Relaxed structures: Y3ScO6

In Y3ScO6, every Y atom was replaced by Al or In. Each began in the structure of Y3ScO6, and the atoms and the lattice relaxed within its symmetry.

Al3ScO6 (R-3), relaxed in r2SCAN (VASP):
{"group": "R-3", "cell": {"a": 8.301, "c": 9.725}, "sites": [["Al", "18f", 0.034, 0.2615, 0.2061], ["O", "18f", 0.0064, 0.2176, 0.3916], ["O", "18f", 0.021, 0.1908, 0.86], ["Sc", "3a", 0, 0, 0], ["Sc", "3b", 0, 0, 0.5]]}

Al3ScO6 (R-3), relaxed in PBEsol (VASP):
{"group": "R-3", "cell": {"a": 8.298, "c": 9.753}, "sites": [["Al", "18f", 0.036, 0.2628, 0.2063], ["O", "18f", 0.0085, 0.2176, 0.392], ["O", "18f", 0.0213, 0.1913, 0.8611], ["Sc", "3a", 0, 0, 0], ["Sc", "3b", 0, 0, 0.5]]}

Al3ScO6 (R-3), relaxed in LAK (VASP):
{"group": "R-3", "cell": {"a": 8.35, "c": 9.758}, "sites": [["Al", "18f", 0.0325, 0.2605, 0.2062], ["O", "18f", 0.0054, 0.2176, 0.3914], ["O", "18f", 0.0209, 0.1906, 0.8594], ["Sc", "3a", 0, 0, 0], ["Sc", "3b", 0, 0, 0.5]]}

In3ScO6 (R-3), relaxed in r2SCAN (VASP):
{"group": "R-3", "cell": {"a": 9.125, "c": 10.753}, "sites": [["In", "18f", 0.0418, 0.2676, 0.2072], ["O", "18f", 0.0226, 0.2104, 0.4003], ["O", "18f", 0.0245, 0.1881, 0.8761], ["Sc", "3a", 0, 0, 0], ["Sc", "3b", 0, 0, 0.5]]}

In3ScO6 (R-3), relaxed in PBEsol (VASP):
{"group": "R-3", "cell": {"a": 9.105, "c": 10.742}, "sites": [["In", "18f", 0.042, 0.2676, 0.2073], ["O", "18f", 0.0229, 0.2101, 0.4006], ["O", "18f", 0.0247, 0.1882, 0.8767], ["Sc", "3a", 0, 0, 0], ["Sc", "3b", 0, 0, 0.5]]}

In3ScO6 (R-3), relaxed in LAK (VASP):
{"group": "R-3", "cell": {"a": 9.197, "c": 10.837}, "sites": [["In", "18f", 0.0415, 0.2676, 0.2075], ["O", "18f", 0.0234, 0.2106, 0.4006], ["O", "18f", 0.0244, 0.1878, 0.8761], ["Sc", "3a", 0, 0, 0], ["Sc", "3b", 0, 0, 0.5]]}

In3ScO6 (R-3), held on the lattice of Y3ScO6, relaxed in r2SCAN (VASP):
{"group": "R-3", "cell": {"a": 9.451, "c": 10.968}, "sites": [["In", "18f", 0.0408, 0.2677, 0.2078], ["O", "18f", 0.0241, 0.1871, 0.8758], ["O", "18f", 0.0284, 0.2127, 0.4021], ["Sc", "3a", 0, 0, 0], ["Sc", "3b", 0, 0, 0.5]]}

In3ScO6 (R-3), held on the lattice of Y3ScO6, relaxed in PBEsol (VASP):
{"group": "R-3", "cell": {"a": 9.392, "c": 10.898}, "sites": [["In", "18f", 0.041, 0.2678, 0.2075], ["O", "18f", 0.0244, 0.1873, 0.8763], ["O", "18f", 0.028, 0.2122, 0.4022], ["Sc", "3a", 0, 0, 0], ["Sc", "3b", 0, 0, 0.5]]}

In3ScO6 (R-3), held on the lattice of Y3ScO6, relaxed in LAK (VASP):
{"group": "R-3", "cell": {"a": 9.53, "c": 11.047}, "sites": [["In", "18f", 0.04, 0.2671, 0.2085], ["O", "18f", 0.0241, 0.1867, 0.8758], ["O", "18f", 0.0294, 0.2129, 0.4025], ["Sc", "3a", 0, 0, 0], ["Sc", "3b", 0, 0, 0.5]]}
